Relaxed surfaces of PdAu5Zn2Mg2Al2 (P-3m1)

Miller indices refer to the conventional cell with roughly a = 4.5 Å, c = 11.0 Å. A slab's termination, or an adsorbate's site, needn't be the most stable one. Unless it was free, the lattice is the bulk crystal's, which may come from another functional.

A (11-20) slab with H added as an adsorbate (8 Al, 20 Au, 1 H, 8 Mg, 4 Pd and 8 Zn atoms), relaxed in RPBE with the first 24 atoms held:
49
Lattice="7.9216 0 0 0 11.2409 0 0 0 21.1803" pbc="T T F"
Mg 5.258 4.546 5.74
Au 0 5.62 5.671
Mg 2.664 6.695 5.74
Au 2.43 3.758 5.775
Au 5.492 7.483 5.775
Zn 2.523 1.028 5.973
Au 5.385 1.706 6.04
Al 7.849 2.717 5.985
Al 0.073 8.524 5.985
Au 2.537 9.535 6.04
Zn 5.399 10.213 5.973
Pd 0 0 6.185
Al 3.828 2.783 7.986
Al 4.093 8.458 7.986
Pd 3.961 0 8.083
Mg 1.262 4.746 8.1
Au 3.961 5.62 8.104
Mg 6.659 6.495 8.1
Zn 6.587 0.782 8.335
Au 6.537 3.675 8.305
Au 1.384 7.566 8.305
Zn 1.335 10.459 8.335
Au 1.149 1.941 8.376
Au 6.772 9.3 8.376
Zn 2.605 0.755 10.344
Au 5.102 1.9 10.284
Au 2.839 9.276 10.3
Zn 5.315 10.423 10.347
Au 2.642 3.668 10.403
Au 5.351 7.506 10.397
Pd 7.869 0.103 10.616
Al 7.809 2.847 10.646
Au 7.887 5.605 10.591
Mg 2.684 6.466 10.559
Al 0.095 8.502 10.659
Mg 5.249 4.69 10.758
Pd 3.973 11.223 12.461
Au 1.393 1.774 12.613
Zn 6.463 1.229 12.742
Al 3.876 2.609 12.714
Al 4.05 8.605 12.702
Au 6.546 9.608 12.662
Zn 1.443 10.299 12.677
Au 1.427 7.575 12.785
Mg 1.162 4.571 12.967
Mg 6.615 6.729 12.992
Au 3.857 5.965 13.075
Au 5.953 3.917 13.429
H 7.331 4.917 14.062

A (11-20) slab with H added as an adsorbate (8 Al, 20 Au, 1 H, 8 Mg, 4 Pd and 8 Zn atoms), relaxed in RPBE with the first 24 atoms held:
49
Lattice="7.9216 0 0 0 11.2409 0 0 0 21.1803" pbc="T T F"
Mg 5.258 4.546 5.74
Au 0 5.62 5.671
Mg 2.664 6.695 5.74
Au 2.43 3.758 5.775
Au 5.492 7.483 5.775
Zn 2.523 1.028 5.973
Au 5.385 1.706 6.04
Al 7.849 2.717 5.985
Al 0.073 8.524 5.985
Au 2.537 9.535 6.04
Zn 5.399 10.213 5.973
Pd 0 0 6.185
Al 3.828 2.783 7.986
Al 4.093 8.458 7.986
Pd 3.961 0 8.083
Mg 1.262 4.746 8.1
Au 3.961 5.62 8.104
Mg 6.659 6.495 8.1
Zn 6.587 0.782 8.335
Au 6.537 3.675 8.305
Au 1.384 7.566 8.305
Zn 1.335 10.459 8.335
Au 1.149 1.941 8.376
Au 6.772 9.3 8.376
Au 5.093 1.928 10.342
Au 2.836 9.275 10.32
Zn 2.642 0.749 10.374
Au 2.594 3.668 10.37
Au 5.368 7.579 10.416
Zn 5.288 10.463 10.371
Pd 7.904 0.121 10.563
Mg 5.233 4.752 10.59
Au 0.004 5.636 10.586
Mg 2.721 6.477 10.571
Al 0.164 8.435 10.643
Al 7.791 2.842 10.71
Pd 3.987 0.003 12.617
Au 1.455 1.763 12.618
Au 6.626 9.542 12.569
Zn 1.416 10.27 12.629
Zn 6.494 1.073 12.716
Al 3.908 2.767 12.73
Al 4.066 8.522 12.738
Au 1.525 7.493 12.843
Au 6.394 3.805 12.926
Mg 1.317 4.584 12.954
Mg 6.64 6.707 12.968
Au 3.97 5.686 13.058
H 3.737 9.996 13.797

A (11-20) slab with CO added as an adsorbate (8 Al, 20 Au, 1 C, 8 Mg, 1 O, 4 Pd and 8 Zn atoms), relaxed in RPBE with the first 24 atoms held:
50
Lattice="7.9216 0 0 0 11.2409 0 0 0 21.1803" pbc="T T F"
Mg 5.258 4.546 5.74
Au 0 5.62 5.671
Mg 2.664 6.695 5.74
Au 2.43 3.758 5.775
Au 5.492 7.483 5.775
Zn 2.523 1.028 5.973
Au 5.385 1.706 6.04
Al 7.849 2.717 5.985
Al 0.073 8.524 5.985
Au 2.537 9.535 6.04
Zn 5.399 10.213 5.973
Pd 0 0 6.185
Al 3.828 2.783 7.986
Al 4.093 8.458 7.986
Pd 3.961 0 8.083
Mg 1.262 4.746 8.1
Au 3.961 5.62 8.104
Mg 6.659 6.495 8.1
Zn 6.587 0.782 8.335
Au 6.537 3.675 8.305
Au 1.384 7.566 8.305
Zn 1.335 10.459 8.335
Au 1.149 1.941 8.376
Au 6.772 9.3 8.376
Au 2.584 3.67 10.341
Au 5.333 7.563 10.341
Zn 2.669 0.753 10.416
Au 5.108 1.927 10.392
Au 2.814 9.306 10.384
Zn 5.252 10.481 10.415
Pd -0.001 11.233 10.537
Mg 5.222 4.754 10.572
Au 7.919 5.621 10.583
Mg 2.696 6.479 10.575
Al 7.784 2.82 10.664
Al 0.134 8.419 10.666
Au 1.379 1.748 12.589
Au 6.535 9.485 12.591
Zn 6.558 1.015 12.67
Al 3.833 2.834 12.677
Al 4.081 8.409 12.677
Zn 1.376 10.221 12.669
Pd 3.967 0.017 12.873
Au 6.392 3.753 12.889
Au 1.526 7.487 12.889
Mg 1.284 4.576 12.961
Au 3.957 5.615 13.038
Mg 6.63 6.661 12.962
C 3.979 0.014 14.817
O 3.982 0.012 15.971

A (11-20) slab with CO added as an adsorbate (8 Al, 20 Au, 1 C, 8 Mg, 1 O, 4 Pd and 8 Zn atoms), relaxed in RPBE with the first 24 atoms held:
50
Lattice="7.9216 0 0 0 11.2409 0 0 0 21.1803" pbc="T T F"
Mg 5.258 4.546 5.74
Au 0 5.62 5.671
Mg 2.664 6.695 5.74
Au 2.43 3.758 5.775
Au 5.492 7.483 5.775
Zn 2.523 1.028 5.973
Au 5.385 1.706 6.04
Al 7.849 2.717 5.985
Al 0.073 8.524 5.985
Au 2.537 9.535 6.04
Zn 5.399 10.213 5.973
Pd 0 0 6.185
Al 3.828 2.783 7.986
Al 4.093 8.458 7.986
Pd 3.961 0 8.083
Mg 1.262 4.746 8.1
Au 3.961 5.62 8.104
Mg 6.659 6.495 8.1
Zn 6.587 0.782 8.335
Au 6.537 3.675 8.305
Au 1.384 7.566 8.305
Zn 1.335 10.459 8.335
Au 1.149 1.941 8.376
Au 6.772 9.3 8.376
Zn 2.627 0.782 10.343
Au 5.114 1.956 10.32
Au 2.835 9.298 10.293
Zn 5.294 10.476 10.339
Au 2.591 3.682 10.363
Au 5.365 7.567 10.44
Mg 5.241 4.757 10.573
Au 7.921 5.673 10.639
Mg 2.716 6.494 10.574
Pd 0.006 11.227 10.579
Al 7.82 2.795 10.68
Al 0.15 8.459 10.731
Pd 3.966 0.04 12.493
Au 1.422 1.693 12.627
Au 6.5 9.567 12.618
Zn 6.499 1.025 12.714
Al 3.887 2.724 12.709
Al 4.038 8.587 12.709
Zn 1.463 10.213 12.71
Au 6.419 3.739 12.87
Mg 1.299 4.528 12.929
Au 1.618 7.48 12.914
Au 3.938 5.515 12.998
Mg 6.605 6.707 13.009
C 6.746 6.808 15.305
O 6.807 6.847 16.446

A (11-20) slab (8 Al, 20 Au, 8 Mg, 4 Pd and 8 Zn atoms), relaxed in RPBE with the first 24 atoms held:
48
Lattice="7.9216 0 0 0 11.2409 0 0 0 21.1803" pbc="T T F"
Mg 5.258 4.546 5.74
Au 0 5.62 5.671
Mg 2.664 6.695 5.74
Au 2.43 3.758 5.775
Au 5.492 7.483 5.775
Zn 2.523 1.028 5.973
Au 5.385 1.706 6.04
Al 7.849 2.717 5.985
Al 0.073 8.524 5.985
Au 2.537 9.535 6.04
Zn 5.399 10.213 5.973
Pd 0 0 6.185
Al 3.828 2.783 7.986
Al 4.093 8.458 7.986
Pd 3.961 0 8.083
Mg 1.262 4.746 8.1
Au 3.961 5.62 8.104
Mg 6.659 6.495 8.1
Zn 6.587 0.782 8.335
Au 6.537 3.675 8.305
Au 1.384 7.566 8.305
Zn 1.335 10.459 8.335
Au 1.149 1.941 8.376
Au 6.772 9.3 8.376
Zn 2.623 0.775 10.347
Au 5.097 1.945 10.307
Au 2.827 9.298 10.305
Zn 5.3 10.468 10.348
Au 2.579 3.674 10.382
Au 5.342 7.567 10.383
Mg 5.223 4.751 10.584
Au 0 5.622 10.589
Mg 2.698 6.491 10.585
Pd 0.002 11.236 10.588
Al 7.792 2.791 10.708
Al 0.131 8.451 10.711
Pd 3.961 0.003 12.492
Au 1.429 1.697 12.627
Au 6.485 9.54 12.629
Zn 6.475 1.027 12.709
Al 3.892 2.714 12.711
Al 4.024 8.527 12.712
Zn 1.451 10.211 12.71
Au 6.384 3.762 12.903
Au 1.536 7.477 12.907
Mg 1.3 4.547 12.95
Au 3.96 5.619 13.022
Mg 6.619 6.693 12.951
